Relaxed structures from a DFT study of atomic F adsorbed on α-cristobalite SiO2(101) with 2.4 OSiMe3 and 2.4 OH per nm²

They can include metastable forms and reference structures, such as a clean host or a free molecule. Learned potentials proposed many of the starting structures, and made any amorphous part.

A slab (C12FH48O64Si36, net moment 1 μB), relaxed in r2SCAN+rVV10 with the first 40 atoms held:
161
Lattice="12.8567 0 0 -2.0524 12.6918 0 0 0 29" pbc="T T F"
H 7.08 2.814 5
H 3.353 5.987 5
H -0.375 9.16 5
H 8.755 12.333 5
H 1.73 0.184 5.474
H 10.859 3.357 5.474
H 7.132 6.53 5.474
H 3.405 9.703 5.474
O 5.86 1.102 6.332
O 2.133 4.275 6.332
O 11.262 7.448 6.332
O 7.535 10.621 6.332
Si 6.589 2.542 6.355
Si 2.862 5.715 6.355
Si -0.866 8.888 6.355
Si 8.264 12.061 6.355
Si 2.254 0.294 6.843
O 9.267 0.518 6.773
Si 11.383 3.467 6.843
O 5.539 3.691 6.773
Si 7.656 6.64 6.843
O 1.812 6.864 6.773
Si 3.929 9.813 6.843
O 10.941 10.037 6.773
O 0 2.816 6.898
O 9.129 5.989 6.898
O 5.402 9.162 6.898
O 1.675 12.335 6.898
Si 5.232 0.017 7.345
O 2.383 1.84 7.29
Si 1.505 3.19 7.345
O 11.512 5.013 7.29
Si 10.634 6.363 7.345
O 7.785 8.186 7.29
Si 6.907 9.536 7.345
O 4.058 11.358 7.29
O 7.806 2.577 7.414
O 4.078 5.75 7.414
O 0.351 8.923 7.414
O 9.48 12.096 7.414
Si 9.103 1.725 7.834
Si 5.375 4.894 7.849
Si 1.644 8.066 7.838
O 10.413 2.668 7.866
O 6.685 5.841 7.865
O 2.954 9.012 7.867
Si 10.778 11.235 7.853
O -0.774 12.19 7.864
O 5.292 0.614 8.845
O 1.539 3.805 8.845
O 10.695 6.964 8.842
O 6.949 10.168 8.839
O 8.857 1.171 9.325
O 5.168 4.33 9.348
O 1.383 7.46 9.307
O 10.591 10.637 9.342
O 9.674 4.981 10.24
O 5.85 8.255 10.209
O 0.52 1.861 10.269
Si 1.132 3.356 10.341
Si 10.276 6.487 10.322
Si 6.518 9.727 10.334
O 2.177 11.436 10.349
Si 4.871 0.228 10.358
O 3.607 6.921 10.594
O 11.068 0.672 10.659
Si 2.11 7.501 10.743
Si 9.543 1.158 10.776
O 7.344 3.855 10.755
Si 5.829 4.4 10.822
O -0.099 10.155 10.801
Si -1.626 10.668 10.831
O 3.769 1.296 10.855
O 0.004 4.348 10.948
O 9.136 7.48 10.885
O 5.451 10.74 10.972
Si 5.047 7.287 11.228
O 6.145 0.326 11.348
Si 12.542 0.909 11.282
O 2.393 3.449 11.34
Si 8.841 4.08 11.301
O 11.537 6.561 11.325
O 2.197 9.005 11.322
O 7.797 9.696 11.319
Si 1.398 10.419 11.344
O 5.875 5.911 11.412
O -1.656 12.167 11.432
O 9.514 2.618 11.486
O 8.716 0.055 11.631
O 4.974 3.469 11.818
O 1.281 6.561 11.756
Si 9.024 8.789 11.836
O 10.374 9.673 11.773
Si 3.639 2.553 11.856
Si -0.07 5.685 11.861
Si 5.166 11.986 12.014
O 4.9 7.977 12.691
H 4.429 8.821 12.717
O 12.469 1.569 12.763
H 12.291 2.512 12.832
O 8.89 4.782 12.77
H 8.576 5.691 12.837
O 1.299 10.996 12.853
F 4.106 11.023 12.902
O 8.781 8.251 13.331
H 2.156 11.181 13.254
O 3.405 2.036 13.354
O -0.27 5.262 13.402
O 5.698 12.555 13.548
H 0.027 8.289 13.702
H 11.136 8.085 13.829
H 7.612 3.198 13.878
H 6.148 9.718 13.88
H 10.166 1.826 14.026
H 6.1 2.293 14.007
H 6.402 6.503 14.184
H 3.382 4.957 14.347
C -0.778 7.925 14.348
C 7.051 2.499 14.501
H 0.78 3.302 14.629
C 6.811 9.763 14.742
H 7.368 10.702 14.693
Si 8.009 0.946 14.784
H 4.937 4.251 14.765
Si -0.463 6.151 14.803
Si 7.975 8.321 14.777
H 10.421 0.335 14.944
C 9.84 1.256 14.897
Si 3.131 2.566 14.897
H 0.879 1.585 15.018
C 3.88 4.267 15.034
C 7.088 6.702 15.011
H 10.095 5.285 15.123
H 7.783 5.863 15.099
C 1.304 2.566 15.239
H -0.775 8.555 15.24
H 1.92 6.589 15.303
H 6.843 3.005 15.447
H 6.186 9.782 15.637
C 11.016 5.284 15.709
H 3.56 0.334 15.839
H 10.045 1.848 15.793
C 1.083 6.133 15.836
H 5.018 1.327 15.941
H 11.307 4.24 15.86
H 6.491 6.727 15.927
C 3.934 1.34 16.047
H 3.791 4.686 16.039
H 9.773 9.517 15.985
C 9.204 8.598 16.148
H 4.43 12.172 16.115
H 1.383 5.136 16.154
H 9.912 7.777 16.244
H 1.11 2.796 16.291
C 5.375 12.682 16.298
H 6.128 11.95 16.583
H 10.812 5.717 16.691
H 0.903 6.732 16.734
H 7.292 0.71 17.11
H 3.702 1.573 17.089
H 8.673 8.697 17.099

A slab (C12FH48O64Si36, net moment 1 μB), relaxed in r2SCAN+rVV10 with the first 40 atoms held:
161
Lattice="12.8567 0 0 -2.0524 12.6918 0 0 0 29" pbc="T T F"
H 7.08 2.814 5
H 3.353 5.987 5
H -0.375 9.16 5
H 8.755 12.333 5
H 1.73 0.184 5.474
H 10.859 3.357 5.474
H 7.132 6.53 5.474
H 3.405 9.703 5.474
O 5.86 1.102 6.332
O 2.133 4.275 6.332
O 11.262 7.448 6.332
O 7.535 10.621 6.332
Si 6.589 2.542 6.355
Si 2.862 5.715 6.355
Si -0.866 8.888 6.355
Si 8.264 12.061 6.355
Si 2.254 0.294 6.843
O 9.267 0.518 6.773
Si 11.383 3.467 6.843
O 5.539 3.691 6.773
Si 7.656 6.64 6.843
O 1.812 6.864 6.773
Si 3.929 9.813 6.843
O 10.941 10.037 6.773
O 0 2.816 6.898
O 9.129 5.989 6.898
O 5.402 9.162 6.898
O 1.675 12.335 6.898
Si 5.232 0.017 7.345
O 2.383 1.84 7.29
Si 1.505 3.19 7.345
O 11.512 5.013 7.29
Si 10.634 6.363 7.345
O 7.785 8.186 7.29
Si 6.907 9.536 7.345
O 4.058 11.358 7.29
O 7.806 2.577 7.414
O 4.078 5.75 7.414
O 0.351 8.923 7.414
O 9.48 12.096 7.414
Si 9.104 1.722 7.836
Si 5.376 4.891 7.844
Si 1.65 8.069 7.839
O 10.41 2.672 7.866
O 6.681 5.844 7.867
O 2.957 9.017 7.865
Si 10.777 11.235 7.853
O -0.774 12.19 7.865
O 5.285 0.639 8.835
O 10.668 7.013 8.822
O 6.943 10.139 8.849
O 1.517 3.804 8.851
O 8.89 1.123 9.313
O 5.173 4.279 9.322
O 1.447 7.48 9.325
O 10.579 10.646 9.344
O 9.575 5.102 10.22
O 2.105 11.434 10.237
Si 4.832 0.209 10.323
O 0.462 1.913 10.312
Si 10.221 6.582 10.309
O 5.853 8.259 10.309
Si 1.111 3.39 10.362
Si 6.499 9.738 10.351
O 11.085 0.576 10.688
O 7.371 3.739 10.715
O 3.63 6.942 10.731
Si 9.594 1.181 10.761
Si 5.869 4.325 10.78
Si 2.139 7.547 10.78
O -0.117 10.102 10.775
Si -1.621 10.684 10.824
O 3.726 1.252 10.868
O 9.121 7.611 10.883
O 5.404 10.791 10.895
O 0.015 4.412 10.983
Si 8.86 4.076 11.25
O 6.088 0.26 11.333
Si 12.546 0.892 11.307
O 9.706 2.702 11.313
O 2.398 3.45 11.337
O 5.955 5.843 11.33
O 11.509 6.631 11.277
Si 5.114 7.226 11.312
Si 1.378 10.446 11.299
O 2.201 9.055 11.363
O 7.76 9.795 11.358
O -1.541 12.199 11.394
O 8.7 0.301 11.762
Si 3.636 2.537 11.843
O 4.99 3.419 11.782
Si -0.108 5.773 11.847
O 1.257 6.634 11.772
O 10.342 9.775 11.815
Si 8.991 8.887 11.877
Si 5.306 12.092 11.85
O 12.468 1.487 12.816
O 8.875 4.676 12.756
O 5.106 7.739 12.84
O 1.386 11.089 12.787
H 12.052 2.346 12.938
H 8.414 5.504 12.919
H 1.031 11.976 12.899
H 4.465 8.382 13.175
O 3.407 2.021 13.349
O -0.349 5.47 13.415
O 8.742 8.355 13.365
H 0.091 8.572 13.374
O 5.141 11.676 13.39
H 7.675 2.106 13.748
H 11.286 8.312 13.899
H 5.977 1.704 14.004
H 4.19 4.883 14.117
C -0.528 8.233 14.208
H 1.041 3.746 14.304
H 9.86 0.275 14.369
C 6.974 1.634 14.442
H 2.481 6.157 14.371
F 3.123 8.957 14.37
H 6.332 9.779 14.38
H 2.529 8.246 14.531
H 7.051 6.008 14.601
Si -0.076 6.495 14.695
Si 5.412 12.559 14.778
Si 3.226 2.701 14.858
H 5.386 3.886 14.92
Si 8.172 8.181 14.911
C 4.34 4.196 14.953
H -0.365 8.933 15.032
H 0.837 2.196 15.116
C 1.433 3.112 15.1
H 8.735 5.722 15.079
C 1.733 6.479 15.09
C 7.871 6.37 15.23
H 5.734 8.365 15.228
C 6.562 9.072 15.177
C 7.228 12.559 15.202
H 6.987 2.225 15.362
H 7.622 11.57 15.433
H 3.323 11.707 15.749
H 9.708 9.902 15.805
H 4.181 4.754 15.879
H 10.738 5.912 15.948
H 3.194 0.491 15.96
H 9.459 0.509 16.069
H 4.779 1.246 16.145
C 3.708 1.44 16.132
H 1.289 3.631 16.051
C 11.81 5.854 16.141
H 2.131 6.673 16.084
H 10.363 8.296 16.116
C 9.444 8.878 16.083
H 6.596 9.621 16.119
C 4.359 11.762 16.087
H 12.058 4.809 16.336
H 7.542 6.246 16.266
H 4.688 10.74 16.275
H -0.835 6.429 17.046
H 4.386 12.311 17.03
H 3.42 1.793 17.127
H 9.029 8.905 17.094

A slab (C12FH48O64Si36, net moment 1 μB), relaxed in r2SCAN+rVV10 with the first 40 atoms held:
161
Lattice="12.8567 0 0 -2.0524 12.6918 0 0 0 29" pbc="T T F"
H 7.08 2.814 5
H 3.353 5.987 5
H -0.375 9.16 5
H 8.755 12.333 5
H 1.73 0.184 5.474
H 10.859 3.357 5.474
H 7.132 6.53 5.474
H 3.405 9.703 5.474
O 5.86 1.102 6.332
O 2.133 4.275 6.332
O 11.262 7.448 6.332
O 7.535 10.621 6.332
Si 6.589 2.542 6.355
Si 2.862 5.715 6.355
Si -0.866 8.888 6.355
Si 8.264 12.061 6.355
Si 2.254 0.294 6.843
O 9.267 0.518 6.773
Si 11.383 3.467 6.843
O 5.539 3.691 6.773
Si 7.656 6.64 6.843
O 1.812 6.864 6.773
Si 3.929 9.813 6.843
O 10.941 10.037 6.773
O 0 2.816 6.898
O 9.129 5.989 6.898
O 5.402 9.162 6.898
O 1.675 12.335 6.898
Si 5.232 0.017 7.345
O 2.383 1.84 7.29
Si 1.505 3.19 7.345
O 11.512 5.013 7.29
Si 10.634 6.363 7.345
O 7.785 8.186 7.29
Si 6.907 9.536 7.345
O 4.058 11.358 7.29
O 7.806 2.577 7.414
O 4.078 5.75 7.414
O 0.351 8.923 7.414
O 9.48 12.096 7.414
Si 9.106 1.722 7.833
Si 5.375 4.89 7.849
Si 1.65 8.07 7.84
O 10.409 2.675 7.865
O 6.681 5.842 7.866
O 2.957 9.017 7.866
Si 10.775 11.237 7.852
O -0.773 12.187 7.866
O 5.331 0.614 8.842
O 1.527 3.804 8.846
O 10.678 6.969 8.844
O 6.915 10.163 8.839
O 8.901 1.111 9.304
O 5.155 4.299 9.334
O 1.428 7.499 9.329
O 10.549 10.665 9.345
O 1.95 11.521 10.221
Si 4.748 0.264 10.302
O 0.286 1.993 10.272
Si 1.007 3.439 10.33
O 9.392 5.2 10.295
Si 10.13 6.634 10.324
O 5.713 8.354 10.287
Si 6.403 9.816 10.332
O 3.678 1.411 10.68
Si 9.525 1.25 10.781
O 7.249 3.742 10.844
Si 5.772 4.394 10.827
O -0.068 4.538 10.835
O 3.531 6.978 10.841
Si 2.049 7.605 10.812
O 9.079 7.771 10.768
O -0.205 10.113 10.832
Si -1.688 10.749 10.838
O 5.338 10.921 10.841
O 10.991 0.581 10.853
O 9.668 2.791 11.241
Si 12.49 0.958 11.336
Si 8.746 4.122 11.315
O 5.88 5.931 11.314
Si 5.038 7.31 11.328
Si 1.292 10.506 11.3
O 5.901 0.259 11.438
O 2.225 3.454 11.391
O 11.338 6.631 11.4
O 2.143 9.131 11.352
O 7.646 9.869 11.361
O -1.566 12.278 11.357
O 8.523 0.477 11.767
Si 3.525 2.576 11.792
O 4.815 3.55 11.82
Si -0.206 5.795 11.843
O 1.096 6.75 11.787
Si 8.907 8.98 11.825
O 10.232 9.904 11.845
Si 5.204 12.171 11.863
O 12.535 1.566 12.841
O 8.633 4.663 12.83
O 5.095 7.899 12.833
O 1.331 11.153 12.787
H 1.069 12.075 12.892
H 12.237 2.469 12.982
O 3.328 1.853 13.21
H 4.399 8.489 13.162
H 9.35 5.097 13.304
O 8.625 8.41 13.299
O -0.357 5.293 13.371
O 5.163 11.711 13.409
H 8.318 12.331 13.455
H 0.213 8.373 13.757
H 6.738 6.064 14.147
H 2.5 6.347 14.083
H 8.082 10.689 14.058
H 8.175 1.862 14.206
H 11.45 8.029 14.329
H 3.516 10.227 14.31
C 7.943 11.745 14.295
H 2.135 8.979 14.402
F 9.701 6.444 14.563
C -0.352 7.908 14.568
H 5.701 3.196 14.681
Si 8.566 7.594 14.698
C 3.124 9.296 14.69
Si 6.165 12.117 14.689
H 5.154 0.07 14.765
Si 3.57 1.965 14.847
H 4.361 4.326 14.793
Si 0.115 6.11 14.757
C 1.961 5.962 14.951
C 6.983 6.71 14.991
C 8.015 1.234 15.086
H 1.326 2.973 15.093
H 2.253 4.922 15.097
H 6.151 7.398 15.133
C 4.742 3.376 15.173
H 8.569 11.974 15.162
H 1.528 12.222 15.337
C 4.306 0.345 15.395
H 3.667 8.738 15.439
H 1.311 1.274 15.529
H 7.024 1.455 15.485
H -0.141 8.47 15.482
C 1.889 2.197 15.615
H 8.748 1.534 15.84
H 2.297 6.52 15.83
H 9.976 9.268 15.836
H 7.079 6.086 15.884
H 5.779 10.007 15.926
H 11.059 5.319 16.131
C 9.083 8.694 16.09
C 5.639 11.07 16.137
H 4.93 3.496 16.243
C -0.712 5.279 16.2
H -0.41 4.23 16.261
H 8.289 9.401 16.337
H 4.655 0.404 16.429
H 4.591 11.223 16.402
H 1.947 2.469 16.672
H 9.296 8.104 16.985
H 6.247 11.318 17.012
H -0.41 5.759 17.134

A slab (C12FH48O64Si36, net moment 1 μB), relaxed in r2SCAN+rVV10 with the first 40 atoms held:
161
Lattice="12.8567 0 0 -2.0524 12.6918 0 0 0 29" pbc="T T F"
H 7.08 2.814 5
H 3.353 5.987 5
H -0.375 9.16 5
H 8.755 12.333 5
H 1.73 0.184 5.474
H 10.859 3.357 5.474
H 7.132 6.53 5.474
H 3.405 9.703 5.474
O 5.86 1.102 6.332
O 2.133 4.275 6.332
O 11.262 7.448 6.332
O 7.535 10.621 6.332
Si 6.589 2.542 6.355
Si 2.862 5.715 6.355
Si -0.866 8.888 6.355
Si 8.264 12.061 6.355
Si 2.254 0.294 6.843
O 9.267 0.518 6.773
Si 11.383 3.467 6.843
O 5.539 3.691 6.773
Si 7.656 6.64 6.843
O 1.812 6.864 6.773
Si 3.929 9.813 6.843
O 10.941 10.037 6.773
O 0 2.816 6.898
O 9.129 5.989 6.898
O 5.402 9.162 6.898
O 1.675 12.335 6.898
Si 5.232 0.017 7.345
O 2.383 1.84 7.29
Si 1.505 3.19 7.345
O 11.512 5.013 7.29
Si 10.634 6.363 7.345
O 7.785 8.186 7.29
Si 6.907 9.536 7.345
O 4.058 11.358 7.29
O 7.806 2.577 7.414
O 4.078 5.75 7.414
O 0.351 8.923 7.414
O 9.48 12.096 7.414
Si 9.105 1.724 7.834
Si 5.375 4.89 7.847
Si 1.65 8.068 7.843
O 10.411 2.673 7.866
O 6.68 5.843 7.867
O 2.956 9.017 7.866
Si 10.777 11.236 7.853
O -0.773 12.188 7.866
O 5.312 0.624 8.838
O 1.536 3.811 8.841
O 10.683 6.99 8.833
O 6.909 10.147 8.848
O 8.884 1.141 9.315
O 5.162 4.283 9.327
O 1.44 7.491 9.333
O 10.563 10.659 9.347
O 9.451 5.153 10.226
O 2.011 11.486 10.24
Si 4.777 0.246 10.31
O 0.375 1.952 10.264
Si 1.052 3.419 10.33
Si 10.166 6.602 10.309
O 5.745 8.32 10.316
Si 6.424 9.786 10.348
O 3.688 1.354 10.743
O 11.026 0.596 10.758
Si 9.547 1.232 10.779
O 7.297 3.737 10.805
Si 5.805 4.355 10.808
O 3.562 6.952 10.821
Si 2.075 7.573 10.816
O 9.086 7.696 10.8
O -0.174 10.117 10.828
Si -1.667 10.726 10.839
O -0.045 4.482 10.861
O 5.35 10.865 10.888
Si 12.508 0.942 11.306
O 9.672 2.759 11.312
Si 8.795 4.115 11.284
O 5.918 5.887 11.314
Si 5.062 7.261 11.336
Si 1.327 10.481 11.313
O 5.973 0.275 11.395
O 2.289 3.466 11.366
O 11.396 6.615 11.353
O 2.157 9.094 11.367
O 7.683 9.834 11.36
O -1.575 12.249 11.383
O 8.6 0.394 11.762
Si 3.556 2.562 11.81
O 4.878 3.496 11.813
Si -0.176 5.762 11.841
O 1.143 6.694 11.791
Si 8.934 8.933 11.828
O 10.266 9.846 11.831
Si 5.236 12.149 11.87
O 12.488 1.572 12.801
O 8.842 4.728 12.788
O 1.366 11.124 12.803
H 12.161 2.47 12.919
H 8.35 5.539 12.949
O 5.133 7.759 12.869
H 1.106 12.045 12.918
H 4.577 8.468 13.223
O 3.326 1.905 13.255
O 8.676 8.334 13.302
O -0.362 5.277 13.366
O 5.139 11.749 13.425
H -0.076 8.365 13.63
H 8.005 11.377 13.946
H 8.182 2.148 13.959
H 11.085 8.04 13.965
H 10.312 0.419 14.11
H 6.575 6.265 14.254
H 3.595 10.19 14.346
H 6.513 1.755 14.357
C -0.763 7.945 14.369
H 2.179 8.98 14.457
H 3.918 4.593 14.637
C 7.775 12.246 14.565
C 7.551 1.607 14.666
H 0.992 3.289 14.706
H 2.136 6.425 14.699
Si 7.923 8.266 14.749
C 3.183 9.267 14.728
F 6.69 9.287 14.705
Si 5.926 12.478 14.714
Si -0.316 6.181 14.771
Si 3.219 2.23 14.88
H 5.303 3.569 15.011
H 0.853 1.586 15.123
C 7.25 6.574 15.055
C 4.249 3.742 15.238
H 8.037 5.826 15.175
H 4.856 0.448 15.345
C 1.43 2.493 15.311
H -0.697 8.572 15.262
H 3.736 8.681 15.449
H 10.328 5.349 15.458
C 1.409 6.153 15.469
H 8.229 12.085 15.547
H 7.676 2.076 15.646
H 1.16 12.546 15.561
C 3.87 0.711 15.731
H 9.546 9.789 15.797
H 1.688 5.178 15.868
C 11.318 5.379 15.919
H 6.666 6.576 15.98
H 11.612 4.347 16.129
C 9.062 8.852 16.079
H 4.175 4.033 16.289
H 1.5 6.884 16.277
H 9.842 8.116 16.281
H 5.576 10.644 16.33
C 5.292 11.695 16.279
H 1.315 2.761 16.365
H 4.207 11.758 16.375
H 3.958 0.854 16.811
H 11.241 5.905 16.873
H 8.508 9.02 17.006
H 5.732 12.207 17.141

A slab (C12H48O64Si36), relaxed in r2SCAN+rVV10 with the first 40 atoms held:
160
Lattice="12.8567 0 0 -2.0524 12.6918 0 0 0 29" pbc="T T F"
H 7.08 2.814 5
H 3.353 5.987 5
H -0.375 9.16 5
H 8.755 12.333 5
H 1.73 0.184 5.474
H 10.859 3.357 5.474
H 7.132 6.53 5.474
H 3.405 9.703 5.474
O 5.86 1.102 6.332
O 2.133 4.275 6.332
O 11.262 7.448 6.332
O 7.535 10.621 6.332
Si 6.589 2.542 6.355
Si 2.862 5.715 6.355
Si -0.866 8.888 6.355
Si 8.264 12.061 6.355
Si 2.254 0.294 6.843
O 9.267 0.518 6.773
Si 11.383 3.467 6.843
O 5.539 3.691 6.773
Si 7.656 6.64 6.843
O 1.812 6.864 6.773
Si 3.929 9.813 6.843
O 10.941 10.037 6.773
O 0 2.816 6.898
O 9.129 5.989 6.898
O 5.402 9.162 6.898
O 1.675 12.335 6.898
Si 5.232 0.017 7.345
O 2.383 1.84 7.29
Si 1.505 3.19 7.345
O 11.512 5.013 7.29
Si 10.634 6.363 7.345
O 7.785 8.186 7.29
Si 6.907 9.536 7.345
O 4.058 11.358 7.29
O 7.806 2.577 7.414
O 4.078 5.75 7.414
O 0.351 8.923 7.414
O 9.48 12.096 7.414
Si 9.104 1.722 7.835
Si 5.376 4.892 7.846
Si 1.649 8.069 7.839
O 10.411 2.671 7.866
O 6.681 5.844 7.866
O 2.957 9.015 7.865
Si 10.778 11.234 7.854
O -0.774 12.19 7.865
O 5.282 0.633 8.837
O 10.675 7.001 8.828
O 6.937 10.152 8.845
O 1.517 3.8 8.851
O 8.881 1.122 9.31
O 5.178 4.294 9.332
O 1.429 7.487 9.324
O 10.586 10.639 9.345
O 9.621 5.061 10.217
O 2.122 11.4 10.233
Si 4.842 0.179 10.321
O 0.494 1.883 10.307
Si 10.255 6.546 10.317
O 5.885 8.217 10.253
Si 6.513 9.704 10.338
Si 1.127 3.368 10.361
O 11.097 0.578 10.652
O 7.379 3.769 10.72
O 3.637 6.938 10.664
Si 9.598 1.158 10.752
Si 5.866 4.321 10.795
Si 2.14 7.525 10.771
O -0.11 10.095 10.787
Si -1.62 10.664 10.828
O 3.735 1.208 10.887
O 9.141 7.554 10.906
O 5.4 10.711 10.942
O 0.028 4.37 11.001
O 6.114 0.222 11.312
Si 12.551 0.879 11.296
O 9.681 2.666 11.337
O 2.426 3.428 11.318
Si 8.876 4.064 11.256
O 11.543 6.596 11.283
Si 5.107 7.224 11.268
O 7.777 9.751 11.336
Si 1.39 10.421 11.301
O 5.911 5.829 11.389
O 2.208 9.027 11.376
O -1.556 12.176 11.409
O 8.729 0.231 11.734
Si 3.646 2.507 11.845
O 5.01 3.373 11.777
O 1.289 6.588 11.759
O 10.348 9.739 11.808
Si 5.319 12.052 11.848
Si -0.078 5.735 11.869
Si 9.002 8.846 11.877
O 12.449 1.479 12.8
O 8.907 4.676 12.757
O 5.051 7.835 12.77
O 1.429 11.063 12.791
H 12.067 2.354 12.917
H 8.465 5.515 12.916
H 4.671 8.711 12.894
H 1.076 11.95 12.917
O 3.4 1.998 13.349
O -0.303 5.421 13.43
O 8.724 8.334 13.367
H 0.027 8.507 13.421
O 5.145 11.677 13.401
H 7.693 2.115 13.646
H 11.197 8.227 13.849
H 5.999 1.721 13.945
H 3.886 4.97 14.147
C -0.638 8.161 14.218
H 9.906 0.27 14.292
C 7.004 1.669 14.369
H 0.951 3.634 14.401
H 6.902 6.024 14.447
H 6.387 9.855 14.368
H 2.284 6.831 14.499
H 5.266 4.001 14.663
Si -0.147 6.446 14.745
Si 5.452 12.607 14.757
Si 3.202 2.682 14.857
C 4.225 4.241 14.888
Si 8.105 8.13 14.892
H -0.531 8.867 15.046
H 0.86 2.001 15.059
C 1.388 2.954 15.133
H 8.522 5.641 15.066
C 7.685 6.334 15.146
H 5.671 8.444 15.14
C 6.54 9.103 15.141
C 7.275 12.605 15.148
H 7.031 2.296 15.264
C 1.62 6.538 15.316
H 7.656 11.623 15.428
H 1.985 5.6 15.731
H 10.59 5.666 15.761
H 3.395 11.763 15.813
H 4.197 4.731 15.865
H 9.671 9.749 15.905
H 3.349 0.491 15.991
H 9.524 0.595 15.981
H 4.884 1.355 16.119
C 3.803 1.475 16.134
H 1.208 3.364 16.131
C 11.634 5.713 16.072
H 7.263 6.221 16.15
H 1.703 7.302 16.095
H 10.273 8.107 16.128
C 9.374 8.72 16.12
H 6.578 9.613 16.105
C 4.438 11.851 16.119
H 11.959 4.692 16.287
H 4.798 10.85 16.358
H 11.687 6.284 17.002
H 4.472 12.45 17.032
H 3.519 1.824 17.13
H 8.944 8.7 17.125
